Relaxed structures from a DFT study of S on Mo's site in free-standing monolayer MoS2 (2H) under 2% biaxial compression

They can include metastable forms and reference structures, such as a clean host or a free molecule. Learned potentials proposed many of the starting structures, and made any amorphous part.

A slab (Mo35S73, charge +2), relaxed in r2SCAN+rVV10:
108
Lattice="18.6531 0 0 -9.3265 16.154 0 0 0 19" pbc="T T F"
S 6.206 1.797 7.932
S 9.322 1.794 7.919
S 12.436 1.799 7.917
S 15.573 1.786 7.924
S -0.015 1.934 7.934
S 1.555 4.535 7.922
S 4.662 4.477 7.924
S 7.77 4.478 7.925
S 10.879 4.482 7.923
S 13.988 4.489 7.921
S -1.57 4.567 7.914
S -3.116 7.195 7.927
S -0.003 7.208 7.922
S 3.111 7.192 7.921
S 6.218 7.167 7.92
S 9.326 7.163 7.921
S 12.433 7.17 7.925
S 7.771 9.846 7.92
S 10.882 9.847 7.923
S -4.664 9.862 7.925
S -1.558 9.879 7.923
S 1.551 9.879 7.919
S 4.661 9.863 7.916
S -6.21 12.536 7.923
S 6.212 12.534 7.915
S 9.327 12.525 7.904
S -3.105 12.556 7.926
S -0.004 12.566 7.919
S 3.099 12.554 7.916
S -7.684 15.248 7.924
S -4.624 15.232 7.916
S 4.618 15.228 7.896
S 7.691 15.237 7.915
S -1.554 15.258 7.925
S 1.543 15.258 7.917
S 3.066 1.784 7.965
Mo 9.325 0.003 9.5
Mo 4.65 2.692 9.514
Mo 7.771 2.686 9.504
Mo 10.878 2.686 9.499
Mo 13.999 2.692 9.492
Mo -1.528 2.783 9.476
Mo 1.522 2.782 9.539
Mo -0.002 5.426 9.506
Mo 3.12 5.403 9.501
Mo 6.214 5.377 9.502
Mo 9.325 5.374 9.502
Mo 12.435 5.378 9.503
Mo 15.529 5.403 9.508
Mo -1.558 8.093 9.505
Mo 1.555 8.093 9.501
Mo 4.668 8.075 9.498
Mo 7.772 8.058 9.501
Mo 10.877 8.058 9.504
Mo 13.982 8.075 9.508
Mo 6.216 10.75 9.498
Mo 9.325 10.74 9.501
Mo 12.435 10.749 9.504
Mo -3.112 10.766 9.506
Mo -0.002 10.776 9.501
Mo 3.109 10.766 9.497
Mo -4.66 13.447 9.507
Mo 4.657 13.448 9.493
Mo 7.76 13.408 9.496
Mo 10.891 13.406 9.501
Mo -1.553 13.462 9.503
Mo 1.55 13.462 9.497
S 9.327 15.466 9.487
Mo -6.139 16.119 9.514
Mo 6.136 16.12 9.488
Mo -3.105 16.151 9.509
Mo 3.102 16.152 9.492
S 15.58 1.783 11.044
S 3.079 1.782 11.084
S 6.215 1.797 11.086
S 9.328 1.793 11.083
S 12.442 1.796 11.071
S 0.01 1.938 11.084
S -1.561 4.537 11.09
S 4.662 4.488 11.086
S 7.771 4.481 11.081
S 10.879 4.477 11.08
S 13.986 4.477 11.083
S 1.567 4.568 11.098
S -3.115 7.194 11.087
S 0 7.21 11.086
S 3.113 7.196 11.08
S 6.217 7.17 11.08
S 9.324 7.163 11.083
S 12.43 7.167 11.085
S 7.769 9.848 11.08
S 10.878 9.848 11.083
S -4.665 9.864 11.087
S -1.555 9.881 11.085
S 1.555 9.881 11.081
S 4.661 9.864 11.079
S -6.215 12.536 11.085
S 6.209 12.539 11.076
S 9.323 12.528 11.095
S -3.102 12.555 11.085
S 0.002 12.567 11.082
S 3.102 12.557 11.075
S -7.696 15.236 11.079
S -4.62 15.227 11.104
S 4.621 15.232 11.084
S -1.546 15.257 11.083
S 1.551 15.258 11.075
S 7.686 15.255 11.067

A slab (Mo35S73, charge +2), relaxed in r2SCAN+rVV10:
108
Lattice="18.6531 0 0 -9.3265 16.154 0 0 0 19" pbc="T T F"
S 3.145 1.813 7.904
S 6.242 1.806 7.922
S 9.336 1.801 7.922
S 12.437 1.795 7.918
S 15.57 1.773 7.925
S -0.022 1.873 7.917
S -1.551 4.539 7.898
S 1.578 4.506 7.916
S 4.687 4.499 7.919
S 7.789 4.495 7.919
S 10.888 4.49 7.922
S 13.989 4.483 7.917
S -3.113 7.186 7.919
S 0.005 7.191 7.917
S 3.117 7.184 7.916
S 6.231 7.183 7.919
S 9.335 7.184 7.923
S 12.437 7.182 7.919
S -4.662 9.868 7.925
S -1.557 9.872 7.919
S 1.547 9.868 7.918
S 4.655 9.861 7.919
S 7.781 9.875 7.921
S 10.876 9.878 7.929
S -6.174 12.541 7.913
S 3.083 12.549 7.918
S 6.174 12.532 7.916
S -3.098 12.563 7.925
S -0.007 12.561 7.921
S -7.72 15.185 7.926
S 4.592 15.228 7.91
S 7.646 15.194 7.926
S -4.634 15.263 7.922
S -1.545 15.26 7.922
S 1.539 15.253 7.923
S 9.318 12.604 7.955
Mo 3.164 0.018 9.501
Mo 6.237 0.009 9.503
Mo 9.326 0.006 9.504
Mo 12.414 0.002 9.503
S 0.598 0.343 9.496
Mo 1.598 2.728 9.497
Mo 4.691 2.707 9.5
Mo 7.789 2.703 9.502
Mo 10.889 2.694 9.501
Mo 13.997 2.682 9.492
Mo -1.563 2.778 9.49
Mo -3.108 5.39 9.494
Mo 0.011 5.396 9.495
Mo 3.127 5.395 9.498
Mo 6.236 5.392 9.499
Mo 9.337 5.39 9.501
Mo 12.442 5.388 9.498
Mo -1.556 8.079 9.498
Mo 1.56 8.076 9.498
Mo 4.669 8.072 9.497
Mo 7.779 8.082 9.501
Mo 10.888 8.08 9.503
Mo 13.988 8.075 9.5
Mo 6.209 10.748 9.499
Mo -6.212 10.767 9.506
Mo -3.107 10.766 9.503
Mo -0.005 10.765 9.501
Mo 3.097 10.759 9.499
Mo 9.322 10.78 9.509
Mo -7.701 13.41 9.51
Mo 4.628 13.44 9.501
Mo 7.68 13.443 9.524
Mo -4.647 13.465 9.505
Mo -1.551 13.465 9.504
Mo 1.54 13.455 9.502
Mo 6.156 16.082 9.478
S 15.575 1.766 11.045
S 3.142 1.815 11.095
S 6.241 1.808 11.081
S 9.337 1.803 11.083
S 12.444 1.8 11.08
S -0.036 1.871 11.071
S -1.552 4.535 11.086
S 1.575 4.506 11.077
S 4.685 4.501 11.079
S 7.788 4.496 11.082
S 10.89 4.491 11.078
S 13.994 4.479 11.072
S -3.111 7.181 11.076
S 0.005 7.188 11.076
S 3.117 7.184 11.079
S 6.228 7.183 11.079
S 9.334 7.183 11.079
S 12.439 7.178 11.082
S -4.659 9.864 11.082
S -1.555 9.868 11.082
S 1.548 9.865 11.08
S 4.653 9.858 11.078
S 7.774 9.872 11.083
S 10.878 9.873 11.083
S -6.17 12.541 11.102
S 3.084 12.548 11.083
S 6.158 12.515 11.092
S -3.096 12.562 11.083
S -0.006 12.559 11.083
S 9.322 12.597 11.075
S -7.715 15.197 11.08
S 4.615 15.233 11.085
S 7.654 15.177 11.077
S -4.634 15.267 11.084
S -1.546 15.26 11.085
S 1.542 15.253 11.083

A slab (Mo35S73, charge +2, net moment 2 μB), relaxed in r2SCAN+rVV10:
108
Lattice="18.6531 0 0 -9.3265 16.154 0 0 0 19" pbc="T T F"
S 0 1.946 7.796
S -1.574 4.547 7.829
S 1.575 4.548 7.829
S 3.136 1.768 7.911
S 6.232 1.783 7.928
S 9.327 1.788 7.928
S 12.422 1.784 7.928
S 15.518 1.768 7.911
S 4.685 4.484 7.895
S 7.78 4.478 7.915
S 10.874 4.478 7.915
S 13.969 4.484 7.895
S -3.123 7.201 7.885
S 0 7.214 7.871
S 3.124 7.201 7.885
S 6.228 7.179 7.907
S 9.327 7.173 7.916
S 12.426 7.179 7.907
S -4.672 9.881 7.919
S -1.559 9.893 7.904
S 1.56 9.893 7.904
S 4.673 9.881 7.919
S 7.779 9.869 7.934
S 10.875 9.869 7.934
S -3.114 12.57 7.94
S 0 12.576 7.928
S 3.114 12.57 7.94
S -4.638 15.237 7.95
S 4.639 15.237 7.949
S -1.55 15.257 7.939
S 1.551 15.257 7.939
S -6.229 12.569 7.958
S 6.23 12.569 7.957
S 9.327 12.56 7.976
S -7.749 15.307 8.062
S 7.75 15.307 8.062
Mo -1.57 2.765 9.403
Mo 1.571 2.765 9.403
Mo 0 5.404 9.428
Mo 9.327 0.002 9.517
Mo 4.67 2.699 9.488
Mo 7.776 2.691 9.505
Mo 10.878 2.691 9.505
Mo 13.985 2.699 9.488
Mo -3.117 5.397 9.451
Mo 3.118 5.397 9.451
Mo 6.222 5.384 9.484
Mo 9.327 5.38 9.495
Mo 12.432 5.384 9.484
Mo -1.558 8.085 9.463
Mo 1.559 8.085 9.463
Mo 4.669 8.075 9.482
Mo 7.774 8.065 9.498
Mo 10.88 8.065 9.498
Mo 13.985 8.075 9.482
Mo 9.327 10.741 9.532
Mo -3.11 10.765 9.5
Mo 0 10.771 9.491
Mo 3.111 10.765 9.5
Mo 6.219 10.757 9.517
Mo 12.435 10.757 9.517
Mo -4.662 13.452 9.536
Mo -1.551 13.462 9.516
Mo 1.552 13.462 9.515
Mo 4.663 13.452 9.536
Mo -6.143 16.148 9.549
Mo 6.144 16.148 9.549
Mo -3.097 16.152 9.524
Mo 3.097 16.152 9.524
Mo 7.752 13.407 9.58
Mo 10.902 13.407 9.58
S 9.327 15.421 9.77
S 0 1.742 10.769
S -1.542 4.513 11.019
S 1.542 4.513 11.019
S -3.103 7.176 11.044
S 0 7.179 11.028
S 3.103 7.176 11.045
S 3.084 1.835 11.051
S 6.217 1.811 11.085
S 9.327 1.801 11.09
S 12.437 1.811 11.085
S 15.57 1.835 11.051
S 4.657 4.501 11.053
S 7.77 4.491 11.073
S 10.884 4.491 11.073
S 13.997 4.501 11.053
S 6.213 7.17 11.068
S 9.327 7.166 11.077
S 12.441 7.169 11.068
S -4.654 9.85 11.079
S 4.655 9.85 11.079
S 7.765 9.836 11.095
S 10.889 9.836 11.095
S -1.55 9.858 11.064
S 1.551 9.858 11.064
S -6.19 12.515 11.13
S -3.094 12.545 11.095
S 3.095 12.545 11.095
S 6.191 12.515 11.129
S 0 12.552 11.087
S -4.615 15.241 11.13
S 4.615 15.241 11.13
S -1.542 15.255 11.099
S 1.543 15.255 11.099
S 9.327 12.498 11.159
S -7.658 15.216 11.204
S 7.658 15.216 11.204

A slab (Mo35S73, charge +2), relaxed in r2SCAN+rVV10:
108
Lattice="18.6531 0 0 -9.3265 16.154 0 0 0 19" pbc="T T F"
S 0.003 1.954 7.778
S -7.634 15.179 7.776
S 7.632 15.175 7.779
S 3.145 1.816 8.005
S 6.241 1.801 8.042
S 12.417 1.801 8.047
S 15.515 1.812 8.015
S -1.561 4.525 8.013
S 1.562 4.53 8.007
S 4.681 4.503 8.042
S 13.976 4.5 8.048
S 7.768 9.851 8.045
S 10.886 9.851 8.046
S -6.188 12.538 8.011
S 6.186 12.537 8.01
S 9.327 12.528 8.012
S -4.623 15.242 8.007
S 4.625 15.242 8.012
S 9.329 1.798 8.061
S 7.78 4.491 8.063
S 10.877 4.491 8.066
S -3.112 7.189 8.06
S 0 7.193 8.055
S 3.112 7.191 8.056
S 6.222 7.178 8.06
S 9.329 7.173 8.065
S 12.434 7.177 8.064
S -4.656 9.864 8.06
S -1.552 9.873 8.068
S 1.551 9.873 8.066
S 4.655 9.864 8.057
S -3.097 12.556 8.055
S 0 12.56 8.067
S 3.097 12.557 8.054
S -1.542 15.253 8.057
S 1.545 15.253 8.058
S 0 -0.001 8.5
Mo 6.217 0.002 9.618
Mo 9.327 0.003 9.639
Mo 12.436 0.002 9.622
Mo -1.552 2.703 9.563
Mo 1.559 2.708 9.555
Mo 4.67 2.696 9.605
Mo 7.775 2.694 9.638
Mo 10.881 2.694 9.64
Mo 13.986 2.694 9.612
Mo 0.002 5.377 9.61
Mo 3.112 5.383 9.618
Mo 6.221 5.385 9.637
Mo 9.328 5.385 9.647
Mo 12.434 5.385 9.642
Mo 15.544 5.381 9.623
Mo -1.555 8.075 9.641
Mo 1.557 8.075 9.639
Mo 4.667 8.075 9.638
Mo 7.774 8.075 9.639
Mo 10.881 8.075 9.641
Mo 13.987 8.075 9.642
Mo -3.111 10.769 9.641
Mo 0 10.769 9.648
Mo 3.111 10.768 9.64
Mo 6.22 10.768 9.62
Mo 9.326 10.764 9.61
Mo 12.432 10.77 9.622
Mo -7.762 13.457 9.56
Mo -4.67 13.466 9.609
Mo -1.555 13.464 9.64
Mo 1.555 13.463 9.64
Mo 4.669 13.464 9.61
Mo 7.758 13.452 9.561
Mo 6.205 16.145 9.563
Mo -6.203 16.15 9.555
S 0.006 1.698 11.042
S -7.854 15.309 11.041
S 7.853 15.301 11.041
S 3.086 1.78 11.143
S 9.328 12.595 11.149
S 6.207 1.794 11.201
S 9.327 1.797 11.22
S 12.447 1.793 11.206
S 15.573 1.779 11.152
S -1.546 4.455 11.183
S 1.552 4.456 11.18
S 4.657 4.478 11.201
S 7.77 4.485 11.221
S 10.884 4.485 11.224
S 13.998 4.477 11.207
S -3.108 7.167 11.215
S 0.002 7.16 11.207
S 3.11 7.167 11.211
S 6.22 7.178 11.219
S 9.327 7.182 11.223
S 12.434 7.178 11.223
S -4.674 9.878 11.215
S -1.558 9.869 11.223
S 1.559 9.869 11.222
S 4.673 9.876 11.212
S 7.777 9.882 11.204
S 10.876 9.883 11.205
S -6.242 12.587 11.182
S -3.125 12.575 11.207
S 0 12.569 11.222
S 3.125 12.572 11.208
S 6.24 12.581 11.183
S -4.693 15.269 11.18
S -1.565 15.263 11.212
S 1.564 15.262 11.214
S 4.691 15.265 11.183

A slab (Mo35S73), relaxed in r2SCAN+rVV10:
108
Lattice="18.6531 0 0 -9.3265 16.154 0 0 0 19" pbc="T T F"
S 3.124 1.804 7.918
S 6.23 1.801 7.922
S 9.333 1.797 7.922
S 12.435 1.793 7.921
S 15.549 1.782 7.931
S -0.023 1.874 7.924
S -1.559 4.524 7.919
S 1.566 4.518 7.916
S 4.675 4.494 7.922
S 7.78 4.491 7.921
S 10.886 4.489 7.921
S 13.992 4.486 7.924
S -3.111 7.188 7.919
S 0.001 7.192 7.92
S 3.112 7.187 7.921
S 6.223 7.183 7.922
S 9.331 7.181 7.921
S 12.437 7.179 7.922
S -4.657 9.865 7.919
S -1.555 9.872 7.92
S 1.549 9.871 7.919
S 4.653 9.865 7.918
S 7.77 9.871 7.921
S 10.882 9.872 7.924
S -6.188 12.542 7.918
S 6.187 12.538 7.918
S -3.098 12.559 7.92
S -0.003 12.56 7.919
S 3.092 12.554 7.917
S 9.318 12.572 7.93
S -7.718 15.196 7.926
S 4.626 15.242 7.918
S -4.631 15.25 7.915
S -1.547 15.255 7.92
S 1.544 15.251 7.918
S 7.715 15.223 7.951
Mo 6.233 0.002 9.499
Mo 9.327 -0.001 9.499
S 0.629 0.361 9.504
Mo 4.68 2.702 9.5
Mo 7.781 2.696 9.499
Mo 10.885 2.694 9.499
Mo 13.991 2.686 9.499
Mo 17.065 2.744 9.5
Mo 1.569 2.755 9.5
Mo -3.112 5.403 9.5
Mo 0.008 5.404 9.5
Mo 3.119 5.397 9.5
Mo 6.227 5.389 9.499
Mo 9.333 5.387 9.499
Mo 12.438 5.385 9.499
Mo -4.661 8.077 9.499
Mo -1.556 8.081 9.5
Mo 1.555 8.082 9.5
Mo 4.664 8.077 9.499
Mo 7.777 8.078 9.499
Mo 10.884 8.077 9.499
Mo -6.203 10.757 9.5
Mo -3.106 10.765 9.499
Mo -0.003 10.767 9.499
Mo 3.099 10.763 9.498
Mo 6.202 10.752 9.498
Mo 9.322 10.771 9.498
Mo 4.636 13.446 9.497
Mo 10.908 13.405 9.5
Mo -4.644 13.458 9.5
Mo -1.55 13.46 9.499
Mo 1.545 13.456 9.498
Mo 7.729 13.459 9.497
Mo -6.156 16.134 9.5
Mo 3.086 16.149 9.498
Mo 6.195 16.115 9.496
S 7.719 15.224 11.038
S 3.125 1.804 11.082
S 6.23 1.801 11.077
S 9.333 1.797 11.076
S 12.435 1.792 11.076
S 15.548 1.78 11.066
S -0.023 1.875 11.078
S -1.559 4.525 11.082
S 1.567 4.519 11.085
S 4.675 4.494 11.077
S 7.781 4.491 11.077
S 10.886 4.488 11.076
S 13.991 4.486 11.074
S -3.111 7.188 11.08
S 0.001 7.193 11.079
S 3.113 7.188 11.078
S 6.223 7.183 11.076
S 9.331 7.181 11.076
S 12.436 7.179 11.076
S -4.657 9.865 11.08
S -1.554 9.872 11.079
S 1.55 9.872 11.079
S 4.654 9.866 11.079
S 7.77 9.871 11.076
S 10.881 9.872 11.074
S -6.188 12.541 11.082
S 6.188 12.539 11.076
S -3.097 12.559 11.079
S -0.002 12.56 11.078
S 3.093 12.555 11.078
S 9.315 12.572 11.067
S -7.717 15.196 11.076
S 4.627 15.242 11.076
S -4.63 15.25 11.085
S -1.546 15.256 11.078
S 1.545 15.25 11.078

A slab (Mo35S73, net moment 2 μB), relaxed in r2SCAN+rVV10:
108
Lattice="18.6531 0 0 -9.3265 16.154 0 0 0 19" pbc="T T F"
S 3.126 1.804 7.913
S 6.231 1.801 7.921
S 9.334 1.798 7.921
S 12.441 1.794 7.92
S 15.562 1.771 7.939
S -0.02 1.852 7.904
S -1.551 4.522 7.906
S 1.565 4.504 7.922
S 4.676 4.494 7.922
S 7.783 4.493 7.921
S 10.889 4.49 7.922
S 13.997 4.483 7.924
S -3.109 7.184 7.922
S 0.003 7.188 7.921
S 3.112 7.183 7.92
S 6.225 7.184 7.922
S 9.334 7.184 7.922
S 12.439 7.181 7.921
S -4.659 9.868 7.922
S -1.556 9.87 7.92
S 1.548 9.868 7.92
S 4.654 9.864 7.919
S 7.774 9.876 7.92
S 10.882 9.878 7.924
S -6.185 12.549 7.904
S 6.183 12.54 7.919
S -3.1 12.561 7.92
S -0.006 12.559 7.919
S 3.087 12.551 7.916
S 9.315 12.59 7.939
S -7.734 15.21 7.907
S 4.625 15.237 7.919
S 7.675 15.2 7.9
S -4.643 15.257 7.921
S -1.55 15.257 7.92
S 1.543 15.251 7.919
Mo 3.153 0 9.501
Mo 6.231 0.004 9.499
Mo 9.325 0.001 9.498
S 0.581 0.334 9.512
Mo 1.576 2.729 9.501
Mo 4.68 2.701 9.499
Mo 7.783 2.698 9.499
Mo 10.888 2.694 9.498
Mo 13.995 2.686 9.499
Mo -1.566 2.763 9.5
Mo -3.104 5.394 9.5
Mo 0.006 5.398 9.5
Mo 3.12 5.393 9.5
Mo 6.229 5.39 9.499
Mo 9.335 5.389 9.498
Mo 12.443 5.386 9.499
Mo -4.661 8.077 9.5
Mo -1.555 8.08 9.5
Mo 1.556 8.078 9.499
Mo 4.664 8.074 9.498
Mo 7.778 8.081 9.498
Mo 10.887 8.081 9.499
Mo -6.207 10.769 9.5
Mo -3.106 10.767 9.499
Mo -0.005 10.766 9.499
Mo 3.097 10.761 9.498
Mo 6.204 10.753 9.498
Mo 9.324 10.775 9.498
Mo -7.716 13.413 9.499
Mo 4.631 13.442 9.497
Mo -4.649 13.46 9.5
Mo -1.552 13.461 9.499
Mo 1.542 13.455 9.498
Mo 7.711 13.457 9.498
Mo 3.089 16.149 9.498
Mo 6.184 16.103 9.497
S 3.128 1.806 11.088
S 6.232 1.802 11.077
S 9.335 1.798 11.075
S 12.44 1.793 11.076
S 15.561 1.769 11.058
S -0.02 1.853 11.1
S -1.551 4.522 11.096
S 1.566 4.505 11.079
S 4.677 4.495 11.077
S 7.783 4.493 11.076
S 10.889 4.489 11.075
S 13.996 4.483 11.075
S -3.11 7.184 11.078
S 0.003 7.189 11.079
S 3.113 7.183 11.078
S 6.225 7.184 11.075
S 9.333 7.184 11.075
S 12.438 7.181 11.077
S -4.659 9.868 11.078
S -1.555 9.871 11.079
S 1.548 9.869 11.078
S 4.654 9.864 11.077
S 7.773 9.876 11.076
S 10.881 9.878 11.074
S -6.185 12.549 11.096
S 6.182 12.54 11.076
S -3.099 12.561 11.078
S -0.005 12.56 11.078
S 3.088 12.551 11.08
S 9.313 12.59 11.058
S -7.734 15.21 11.097
S 4.626 15.237 11.076
S 7.675 15.199 11.095
S -4.641 15.257 11.079
S -1.549 15.257 11.078
S 1.544 15.251 11.077

A slab (Mo35S73, charge +1, net moment 1 μB), relaxed in r2SCAN+rVV10:
108
Lattice="18.6531 0 0 -9.3265 16.154 0 0 0 19" pbc="T T F"
S 3.135 1.81 7.91
S 6.235 1.804 7.92
S 9.335 1.8 7.918
S 12.437 1.795 7.916
S 15.562 1.779 7.934
S -0.025 1.871 7.924
S -1.555 4.531 7.91
S 1.571 4.51 7.918
S 4.681 4.497 7.92
S 7.784 4.494 7.918
S 10.887 4.491 7.919
S 13.992 4.485 7.921
S -3.111 7.186 7.918
S 0.003 7.189 7.919
S 3.114 7.184 7.918
S 6.226 7.183 7.919
S 9.333 7.182 7.919
S 12.437 7.18 7.917
S -4.659 9.866 7.918
S -1.556 9.871 7.917
S 1.548 9.869 7.917
S 4.653 9.861 7.916
S 7.774 9.872 7.916
S 10.88 9.874 7.92
S -6.18 12.542 7.909
S 6.177 12.53 7.911
S -3.099 12.562 7.919
S -0.006 12.56 7.916
S 3.087 12.551 7.914
S 9.321 12.585 7.933
S -7.72 15.197 7.925
S 4.613 15.237 7.911
S 7.679 15.202 7.928
S -4.635 15.259 7.917
S -1.548 15.258 7.917
S 1.541 15.252 7.916
Mo 3.166 0.005 9.5
Mo 6.234 0.007 9.498
Mo 9.325 0.003 9.496
Mo 12.412 -0.002 9.495
S 0.606 0.347 9.51
Mo 1.587 2.739 9.5
Mo 4.686 2.705 9.499
Mo 7.785 2.7 9.497
Mo 10.888 2.695 9.496
Mo 13.993 2.685 9.496
Mo -1.572 2.764 9.498
Mo -3.11 5.397 9.498
Mo 0.009 5.399 9.499
Mo 3.123 5.395 9.499
Mo 6.232 5.391 9.497
Mo 9.335 5.389 9.497
Mo 12.44 5.387 9.497
Mo -4.664 8.077 9.497
Mo -1.555 8.08 9.498
Mo 1.557 8.079 9.497
Mo 4.666 8.074 9.497
Mo 7.779 8.08 9.496
Mo 10.886 8.079 9.497
Mo 6.205 10.749 9.495
Mo -6.208 10.762 9.498
Mo -3.107 10.766 9.497
Mo -0.005 10.766 9.497
Mo 3.098 10.761 9.496
Mo 9.322 10.774 9.496
Mo -7.72 13.409 9.498
Mo 4.631 13.443 9.494
Mo -4.647 13.462 9.498
Mo -1.551 13.463 9.497
Mo 1.542 13.456 9.495
Mo 7.703 13.452 9.494
Mo 6.176 16.096 9.492
S 3.137 1.811 11.091
S 6.237 1.804 11.077
S 9.336 1.8 11.075
S 12.437 1.794 11.075
S 15.56 1.776 11.057
S -0.025 1.873 11.08
S -1.555 4.532 11.087
S 1.572 4.512 11.081
S 4.682 4.499 11.077
S 7.785 4.494 11.076
S 10.887 4.49 11.074
S 13.991 4.484 11.073
S -3.112 7.187 11.077
S 0.004 7.191 11.077
S 3.115 7.186 11.078
S 6.227 7.184 11.075
S 9.333 7.183 11.074
S 12.437 7.18 11.076
S -4.658 9.865 11.077
S -1.555 9.871 11.077
S 1.549 9.87 11.076
S 4.654 9.863 11.076
S 7.773 9.873 11.075
S 10.879 9.874 11.073
S -6.18 12.541 11.087
S 6.177 12.531 11.077
S -3.098 12.561 11.077
S -0.004 12.56 11.076
S 3.088 12.552 11.076
S 9.318 12.585 11.058
S -7.718 15.196 11.078
S 4.615 15.237 11.077
S 7.683 15.204 11.054
S -4.633 15.259 11.081
S -1.546 15.258 11.077
S 1.542 15.252 11.075

A slab (Mo35S73, charge +1, net moment 1 μB), relaxed in r2SCAN+rVV10:
108
Lattice="18.6531 0 0 -9.3265 16.154 0 0 0 19" pbc="T T F"
S 0.002 1.915 7.805
S -7.656 15.194 7.825
S 7.658 15.194 7.825
S 3.145 1.811 7.998
S 6.237 1.8 8.025
S 9.328 1.798 8.034
S 12.421 1.8 8.024
S 15.516 1.809 8.001
S -1.558 4.512 7.993
S 1.562 4.513 7.992
S 4.679 4.501 8.022
S 7.779 4.492 8.037
S 10.878 4.492 8.037
S 13.978 4.5 8.021
S -3.11 7.188 8.027
S 0.001 7.189 8.024
S 3.113 7.187 8.027
S 6.224 7.181 8.035
S 9.328 7.178 8.039
S 12.432 7.182 8.034
S -4.658 9.868 8.031
S -1.552 9.873 8.033
S 1.553 9.872 8.033
S 4.659 9.866 8.03
S 7.774 9.863 8.03
S 10.882 9.864 8.03
S -6.194 12.548 8.006
S 6.194 12.547 8.004
S -3.099 12.56 8.029
S 0 12.562 8.034
S 3.099 12.558 8.027
S 9.327 12.555 8.03
S -4.63 15.246 7.999
S 4.633 15.245 7.999
S -1.544 15.255 8.03
S 1.547 15.255 8.029
S 0.004 0.017 8.627
Mo 3.136 0.008 9.561
Mo 6.223 -0.001 9.599
Mo 9.328 0.002 9.61
Mo 12.433 -0.001 9.597
Mo 15.519 0.005 9.563
Mo -1.558 2.702 9.559
Mo 1.565 2.701 9.556
Mo 4.673 2.699 9.59
Mo 7.777 2.695 9.612
Mo 10.881 2.695 9.611
Mo 13.985 2.699 9.59
Mo -3.108 5.385 9.593
Mo 0.001 5.379 9.586
Mo 3.111 5.385 9.594
Mo 6.222 5.387 9.612
Mo 9.329 5.387 9.618
Mo 12.435 5.387 9.611
Mo -4.663 8.076 9.609
Mo -1.554 8.076 9.606
Mo 1.556 8.075 9.606
Mo 4.665 8.075 9.61
Mo 7.774 8.078 9.615
Mo 10.882 8.079 9.615
Mo -6.215 10.769 9.602
Mo -3.107 10.768 9.61
Mo 0.001 10.768 9.613
Mo 3.109 10.767 9.609
Mo 6.217 10.767 9.601
Mo 9.327 10.77 9.604
Mo -7.744 13.455 9.584
Mo -4.662 13.463 9.596
Mo -1.552 13.463 9.61
Mo 1.553 13.463 9.609
Mo 4.662 13.461 9.594
Mo 7.743 13.452 9.583
S 0 1.73 11.054
S 3.097 1.788 11.141
S 15.559 1.787 11.143
S -7.795 15.273 11.079
S 7.79 15.268 11.082
S 6.214 1.795 11.18
S 9.329 1.796 11.191
S 12.444 1.794 11.178
S -1.549 4.468 11.161
S 1.552 4.466 11.162
S 4.659 4.485 11.179
S 7.773 4.488 11.193
S 10.886 4.487 11.193
S 13.998 4.485 11.178
S -3.106 7.171 11.181
S 0.001 7.166 11.175
S 3.108 7.171 11.182
S 6.218 7.18 11.191
S 9.329 7.183 11.195
S 12.438 7.18 11.191
S -4.664 9.873 11.186
S -1.554 9.868 11.188
S 1.556 9.868 11.188
S 4.666 9.873 11.185
S 7.773 9.88 11.186
S 10.882 9.881 11.186
S -6.216 12.569 11.177
S -3.112 12.568 11.182
S 0.001 12.565 11.189
S 3.112 12.567 11.18
S 6.215 12.567 11.176
S 9.326 12.593 11.159
S -4.675 15.265 11.17
S -1.557 15.26 11.186
S 1.56 15.259 11.184
S 4.675 15.262 11.169
